Relaxed point defects in Tl4S3 (Pnma)

Each is one defect in a periodic cell, named by the atoms that it adds and removes. Nearby atoms may have rearranged, and its site needn't be the most stable one. Unless it was free, the lattice is the bulk crystal's, which may come from another functional.

Tl in place of one S atom (S35Tl49, charge +2, atomic moments summing to 0.7 μB), relaxed in r2SCAN:
84
Lattice="0 12.5164 0 0 0 13.9485 14.2443 0 0" pbc="T T T"
Tl 4.715 5.218 0.106
Tl 4.862 0.98 0.18
Tl 4.849 9.454 0.214
Tl 1.203 5.352 1.397
Tl 1.222 1.072 1.455
Tl 1.109 9.479 1.457
S 13.354 3.196 1.647
S 7.494 5.253 1.725
S 13.247 7.386 1.655
S 13.179 11.571 1.713
S 7.486 1.066 1.845
S 7.533 9.396 1.91
S 3.866 3.108 2.097
S 3.889 7.319 2.184
Tl 11.109 1.234 2.261
S 4.02 11.492 2.304
Tl 10.872 5.265 2.528
Tl 10.821 9.452 2.592
Tl 6.321 3.228 2.758
Tl 6.369 7.286 2.844
Tl 6.459 11.471 3.019
Tl 13.646 3.209 4.157
Tl 13.547 7.335 4.16
Tl 13.453 11.526 4.227
Tl 3.667 9.322 4.424
Tl 3.82 1.124 4.504
Tl 3.724 5.213 4.462
Tl 8.603 1.388 4.768
S 11.195 3.179 4.872
S 11.111 7.297 4.914
S 11.022 11.469 5.065
S 0.441 1.067 5.192
S 0.49 5.285 5.205
S 0.426 9.438 5.162
S 6.2 3.173 5.285
S 6.068 7.252 5.362
Tl 8.324 9.12 5.522
S 6.555 11.608 5.549
Tl 8.274 5.243 5.653
Tl 12.05 1.16 6.928
Tl 11.971 5.242 6.884
Tl 11.963 9.349 6.937
Tl 2.222 3.106 7.113
Tl 2.322 7.303 7.114
Tl 2.139 11.476 7.054
Tl 8.774 12.073 7.468
Tl 5.73 3.215 8.236
Tl 5.937 7.301 8.348
Tl 5.422 11.306 8.443
S 7.98 5.116 8.627
S 8.108 9.468 8.565
S 13.901 7.286 8.827
S 13.906 11.47 8.82
S 13.907 3.127 8.854
S 3.215 1.013 9.093
S 3.285 5.2 9.064
S 3.208 9.389 9.11
Tl 10.434 7.278 9.603
Tl 10.595 3.287 9.688
Tl 0.775 1.033 9.896
Tl 0.811 5.215 9.861
Tl 0.736 9.366 9.892
Tl 10.903 11.357 9.942
Tl 7.47 1.064 10.421
Tl 7.669 5.194 11.137
Tl 7.761 9.453 11.096
Tl 3.446 3.086 11.436
Tl 3.444 7.306 11.426
S 10.037 1.067 11.547
Tl 3.346 11.453 11.567
S 10.161 5.234 11.867
S 10.226 9.337 11.895
S 6.645 7.355 12.112
S 6.617 11.466 12.101
S 6.604 3.137 12.163
S 0.999 1.007 12.404
S 1.045 5.185 12.364
S 0.984 9.376 12.395
Tl 13.146 3.116 12.613
Tl 13.099 7.236 12.623
Tl 13.141 11.456 12.704
Tl 9.196 2.99 13.61
Tl 9.193 11.657 13.66
Tl 9.3 7.315 13.841

S in place of one Tl atom (S37Tl47, charge +1), relaxed in r2SCAN:
84
Lattice="0 12.5164 0 0 0 13.9485 14.2443 0 0" pbc="T T T"
S 4.412 1.056 0.557
Tl 1.021 1.086 1.417
Tl 1.134 5.271 1.41
Tl 1.139 9.429 1.411
S 13.217 3.244 1.675
S 13.285 7.347 1.683
S 13.211 11.441 1.669
S 4.096 11.906 1.709
S 4.129 2.704 1.752
S 7.543 5.216 1.805
S 7.534 9.343 1.783
S 7.863 1.008 1.936
S 3.972 7.305 2.025
Tl 10.937 1.07 2.593
Tl 10.844 5.251 2.569
Tl 10.849 9.394 2.559
Tl 6.522 11.519 2.729
Tl 6.567 3.028 2.759
Tl 6.39 7.287 2.837
Tl 13.498 3.177 4.19
Tl 13.517 7.323 4.208
Tl 13.493 11.478 4.185
Tl 3.72 5.279 4.405
Tl 3.755 9.251 4.492
Tl 3.866 1.027 4.736
S 11.023 3.169 4.926
S 11.047 7.308 4.913
S 11.02 11.465 4.917
S 0.348 1.062 5.209
S 6.038 3.117 5.233
S 0.42 5.24 5.209
S 0.394 9.41 5.229
S 6.016 11.415 5.211
S 5.926 7.253 5.341
Tl 8.23 5.214 5.538
Tl 8.234 9.332 5.541
Tl 8.293 0.988 5.553
Tl 11.916 1.062 6.863
Tl 11.861 5.239 6.896
Tl 11.901 9.397 6.887
Tl 2.28 3.152 7.182
Tl 2.347 7.284 7.198
Tl 2.251 11.443 7.179
Tl 5.968 3.171 8.295
Tl 5.958 11.497 8.283
Tl 5.974 7.319 8.385
S 8.125 5.235 8.496
S 8.1 9.413 8.499
S 8.068 1.062 8.556
S 13.817 3.125 8.795
S 13.849 7.293 8.789
S 13.815 11.456 8.811
S 3.135 1.046 9.129
S 3.136 5.219 9.143
S 3.141 9.376 9.136
Tl 10.53 3.101 9.494
Tl 10.563 7.317 9.5
Tl 10.53 11.511 9.485
Tl 0.668 1.034 9.851
Tl 0.674 5.2 9.865
Tl 0.681 9.373 9.872
Tl 7.888 5.188 11.01
Tl 7.881 9.436 11.016
Tl 7.824 1.045 11.072
Tl 3.324 7.279 11.434
Tl 3.341 3.04 11.519
Tl 3.383 11.519 11.468
S 10.288 1.046 11.81
S 10.329 5.219 11.77
S 10.325 9.396 11.769
S 6.764 7.31 12.032
S 6.724 3.159 12.073
S 6.735 11.465 12.105
S 0.917 1.019 12.356
S 0.965 5.192 12.371
S 0.976 9.354 12.377
Tl 13.055 3.107 12.637
Tl 13.089 7.268 12.641
Tl 13.068 11.431 12.619
Tl 9.507 7.316 13.735
Tl 9.47 3.144 13.759
Tl 9.483 11.484 13.768
Tl 5.043 5.27 13.904
Tl 5.001 9.296 13.888

S in place of one Tl atom (S37Tl47, charge -1), loosely relaxed in r2SCAN:
84
Lattice="0 12.5164 0 0 0 13.9485 14.2443 0 0" pbc="T T T"
Tl 4.927 1.07 0.112
Tl 4.774 5.161 0.113
Tl 4.758 9.426 0.134
Tl 1.208 1.088 1.372
Tl 1.172 5.253 1.351
Tl 1.193 9.412 1.372
S 13.256 3.163 1.639
S 13.244 7.329 1.57
S 13.276 11.508 1.617
S 7.431 5.22 1.839
S 7.453 9.394 1.88
S 7.446 1.061 1.953
S 3.88 3.119 2.182
S 3.871 11.507 2.171
S 3.819 7.304 2.288
Tl 10.906 1.062 2.471
Tl 10.825 5.167 2.5
Tl 10.873 9.451 2.478
Tl 6.306 7.3 2.889
Tl 6.306 11.45 2.912
Tl 6.311 3.186 2.962
Tl 13.541 7.307 4.071
Tl 13.576 11.513 4.134
Tl 13.56 3.116 4.159
Tl 3.749 1.048 4.468
Tl 3.667 5.241 4.478
Tl 3.687 9.37 4.484
S 11.088 7.313 4.787
S 11.125 3.118 4.909
S 11.132 11.475 4.867
S 0.585 1.052 5.036
S 0.428 5.242 5.143
S 0.44 9.379 5.122
Tl 8.306 1.01 5.285
S 6.125 7.27 5.416
S 6.173 3.117 5.482
S 6.199 11.44 5.451
Tl 8.251 5.195 5.706
Tl 8.269 9.316 5.669
Tl 11.95 5.279 6.796
Tl 11.99 9.34 6.788
Tl 11.856 1.006 6.947
Tl 2.417 3.12 7.086
Tl 2.382 7.293 7.123
Tl 2.375 11.47 7.087
S 8.835 1.255 8.27
Tl 5.909 7.267 8.382
Tl 6.08 11.617 8.394
Tl 6.302 2.913 8.624
S 13.926 3.11 8.705
S 8.114 5.269 8.708
S 7.984 9.384 8.679
S 13.957 11.442 8.72
S 13.93 7.306 8.788
S 3.23 1.034 9.056
S 3.237 5.195 9.084
S 3.31 9.396 9.077
Tl 10.506 11.094 9.482
Tl 10.617 3.542 9.596
Tl 10.423 7.314 9.681
Tl 0.767 1.03 9.794
Tl 0.765 5.174 9.794
Tl 0.83 9.394 9.805
S 8.397 0.562 10.18
Tl 7.673 5.261 11.228
Tl 7.629 9.49 11.205
Tl 3.483 3.092 11.349
S 9.938 1.136 11.415
Tl 3.401 7.273 11.415
Tl 3.488 11.505 11.391
S 10.123 9.416 11.919
S 10.151 5.323 11.991
S 6.546 3.257 12.173
S 6.566 7.356 12.212
S 0.953 1.003 12.304
S 0.884 5.128 12.316
S 1.025 9.364 12.319
S 6.55 11.41 12.361
Tl 13.085 7.287 12.537
Tl 13.062 3.054 12.601
Tl 13.107 11.402 12.59
Tl 9.03 3.01 13.641
Tl 9.099 11.643 13.704
Tl 9.287 7.374 13.902

S in place of one Tl atom (S37Tl47, charge -3), loosely relaxed in r2SCAN:
84
Lattice="0 12.5164 0 0 0 13.9485 14.2443 0 0" pbc="T T T"
Tl 4.772 5.189 0.194
S 3.565 11.609 0.894
Tl 1.284 1.137 1.312
Tl 1.244 9.333 1.291
Tl 1.064 5.286 1.388
S 13.311 11.436 1.546
S 13.135 3.302 1.612
S 13.086 7.262 1.621
S 7.446 5.211 1.726
S 7.676 9.273 1.674
S 7.96 1.275 1.957
S 4.032 7.451 2.084
S 3.928 3.195 2.184
Tl 10.802 5.227 2.544
Tl 10.897 1.074 2.647
Tl 10.787 9.434 2.621
Tl 6.401 3.042 2.748
Tl 6.096 11.622 2.664
Tl 6.505 7.349 2.789
S 2.814 11.425 2.82
Tl 13.623 11.486 4.03
Tl 13.51 3.172 4.109
Tl 13.485 7.334 4.116
Tl 3.8 5.222 4.369
Tl 3.632 1.233 4.566
Tl 3.761 9.184 4.638
S 11.07 3.164 4.925
S 11.044 7.311 4.918
S 11.153 11.477 4.869
S 0.442 5.251 5.079
S 0.343 1.09 5.183
S 0.365 9.38 5.201
S 6.149 3.168 5.328
S 6.302 7.328 5.322
Tl 8.344 5.174 5.418
Tl 7.884 0.802 5.605
Tl 7.961 9.737 5.601
S 5.573 11.453 5.872
Tl 11.914 1.028 6.808
Tl 11.946 9.438 6.824
Tl 11.86 5.238 6.867
Tl 2.64 11.508 6.961
Tl 2.389 3.204 7.109
Tl 2.336 7.235 7.114
Tl 6.106 3.215 8.31
Tl 6.135 7.279 8.321
S 8.336 5.226 8.432
S 8.144 1.091 8.59
S 8.153 9.4 8.593
S 13.893 3.153 8.717
S 13.869 7.28 8.746
Tl 5.834 11.482 8.742
S 13.717 11.484 8.824
S 3.208 1.097 8.988
S 3.201 9.377 8.969
S 3.221 5.207 9.166
Tl 10.643 3.079 9.463
Tl 10.642 7.393 9.468
Tl 10.527 11.51 9.528
Tl 0.761 1.011 9.697
Tl 0.753 9.427 9.688
Tl 0.738 5.208 9.83
Tl 8.08 5.205 10.967
Tl 7.912 1.071 11.102
Tl 7.944 9.434 11.11
Tl 3.451 3.079 11.431
Tl 3.458 7.341 11.361
S 10.55 5.248 11.625
Tl 3.189 11.518 11.769
S 10.375 1.055 11.866
S 10.39 9.42 11.883
S 6.831 3.221 12.049
S 6.863 7.24 11.985
S 0.977 1.063 12.213
S 1.012 9.388 12.199
S 6.882 11.503 12.244
S 1.02 5.217 12.333
Tl 13.083 11.474 12.537
Tl 13.057 3.126 12.598
Tl 13.097 7.307 12.58
Tl 9.412 3.182 13.849
Tl 9.481 7.301 13.824
Tl 5.125 9.226 13.92
Tl 9.436 11.541 13.929

S in place of one Tl atom (S37Tl47, charge -5), relaxed in r2SCAN:
84
Lattice="0 12.5164 0 0 0 13.9485 14.2443 0 0" pbc="T T T"
Tl 9.772 11.516 0.038
Tl 4.756 5.22 0.204
S 3.408 11.582 0.764
S 12.747 11.366 0.87
Tl 0.861 9.535 1.141
Tl 0.808 0.837 1.162
Tl 1.119 5.276 1.524
S 13.195 3.288 1.711
S 7.422 5.23 1.738
S 13.116 7.209 1.726
S 7.749 9.311 1.745
S 4.052 7.497 2.102
S 8.069 1.355 2.192
S 3.958 3.196 2.198
Tl 6.074 11.717 2.486
Tl 10.821 5.202 2.628
S 2.805 11.408 2.739
Tl 10.99 1.001 2.753
Tl 6.407 3.086 2.842
Tl 6.537 7.398 2.807
Tl 10.827 9.476 2.761
Tl 13.861 11.486 3.898
Tl 13.593 3.137 4.215
Tl 13.536 7.35 4.22
Tl 3.816 5.272 4.414
Tl 3.607 1.183 4.499
Tl 3.806 9.269 4.621
S 11.116 3.167 4.968
S 11.069 7.26 4.989
S 11.013 11.501 4.976
S 0.46 5.249 5.141
S 6.282 7.256 5.33
S 6.086 3.248 5.408
Tl 8.09 0.9 5.501
S 0.445 1.318 5.53
Tl 8.345 5.155 5.503
S 0.418 9.158 5.529
S 5.866 11.453 5.531
Tl 8.137 9.647 5.561
Tl 11.98 0.99 6.808
Tl 11.974 9.489 6.821
Tl 11.929 5.214 6.914
Tl 2.476 11.496 6.953
Tl 2.435 3.249 7.074
Tl 2.333 7.217 7.064
Tl 6.104 7.289 8.307
Tl 6.082 3.184 8.351
Tl 5.878 11.496 8.435
S 8.31 5.227 8.499
S 13.966 11.483 8.526
S 8.143 1.07 8.627
S 8.146 9.401 8.615
S 13.893 3.231 8.795
S 13.877 7.205 8.799
S 3.244 1.095 8.946
S 3.247 9.375 8.944
S 3.28 5.207 9.38
Tl 10.501 11.53 9.414
Tl 10.611 3.062 9.46
Tl 10.607 7.4 9.47
Tl 0.777 1.063 9.613
Tl 0.773 9.377 9.601
Tl 0.791 5.213 9.956
Tl 8.055 5.218 11.036
Tl 7.851 1.017 11.143
Tl 7.874 9.476 11.136
Tl 3.488 7.379 11.405
Tl 3.46 3.046 11.529
Tl 3.213 11.503 11.573
S 10.523 5.227 11.671
S 10.316 1.028 11.856
S 10.309 9.426 11.888
S 6.839 7.253 12.041
S 0.965 1.072 12.129
S 6.831 3.208 12.101
S 0.987 9.338 12.109
S 6.644 11.495 12.123
Tl 12.969 11.46 12.069
S 0.98 5.204 12.474
Tl 13.059 3.119 12.643
Tl 13.076 7.308 12.647
Tl 9.433 3.143 13.901
Tl 9.477 7.346 13.891
Tl 5.096 9.281 13.944

S in place of one Tl atom (S37Tl47, charge -2, atomic moments summing to 0.7 μB), relaxed in r2SCAN:
84
Lattice="0 12.5164 0 0 0 13.9485 14.2443 0 0" pbc="T T T"
Tl 4.741 5.173 0.162
S 3.84 11.687 1.195
Tl 1.263 1.174 1.312
Tl 1.202 9.349 1.297
Tl 1.101 5.301 1.389
S 13.283 11.461 1.539
S 13.182 3.3 1.627
S 13.127 7.284 1.625
S 7.438 5.193 1.718
S 7.639 9.285 1.72
S 7.904 1.204 2.079
S 4.006 7.423 2.112
S 3.912 3.207 2.203
Tl 10.807 5.232 2.549
Tl 10.927 1.089 2.58
Tl 10.831 9.434 2.569
Tl 6.255 11.579 2.657
Tl 6.374 3.063 2.776
Tl 6.483 7.308 2.806
S 2.727 11.446 2.916
Tl 13.61 11.504 4.028
Tl 13.524 3.177 4.128
Tl 13.499 7.343 4.124
Tl 3.778 5.23 4.43
Tl 3.629 1.251 4.586
Tl 3.739 9.188 4.619
S 11.138 11.497 4.833
S 11.076 3.149 4.907
S 11.056 7.328 4.906
S 0.42 5.26 5.131
S 0.348 1.087 5.196
S 0.368 9.407 5.192
S 6.177 3.196 5.35
S 6.31 7.294 5.33
S 5.765 11.478 5.432
Tl 8.098 0.94 5.491
Tl 8.358 5.178 5.499
Tl 8.122 9.607 5.503
Tl 11.905 1.037 6.811
Tl 11.918 9.45 6.821
Tl 11.888 5.243 6.86
Tl 2.546 11.5 7.011
Tl 2.366 3.204 7.13
Tl 2.329 7.258 7.126
Tl 6.057 3.19 8.303
Tl 6.089 7.281 8.314
Tl 5.945 11.5 8.369
S 8.28 5.212 8.495
S 8.115 1.062 8.59
S 8.129 9.415 8.555
S 13.863 3.149 8.757
S 13.849 7.301 8.79
S 13.783 11.484 8.76
S 3.206 1.077 9.005
S 3.215 9.399 9.004
S 3.198 5.212 9.16
Tl 10.598 3.087 9.501
Tl 10.593 7.361 9.515
Tl 10.534 11.51 9.523
Tl 0.757 1.017 9.718
Tl 0.766 9.435 9.722
Tl 0.722 5.215 9.839
Tl 7.988 5.196 11.011
Tl 7.856 1.052 11.097
Tl 7.889 9.43 11.07
Tl 3.439 3.071 11.444
Tl 3.445 7.328 11.365
S 10.448 5.223 11.725
Tl 3.295 11.524 11.698
S 10.321 1.039 11.857
S 10.328 9.425 11.859
S 6.807 7.262 12.002
S 6.795 3.187 12.097
S 1.003 1.032 12.237
S 1.04 9.402 12.233
S 6.788 11.482 12.188
S 1 5.207 12.347
Tl 13.102 11.464 12.545
Tl 13.09 3.103 12.597
Tl 13.117 7.321 12.572
Tl 9.434 3.155 13.831
Tl 9.456 7.306 13.806
Tl 5.06 9.2 13.946
Tl 9.422 11.515 13.872
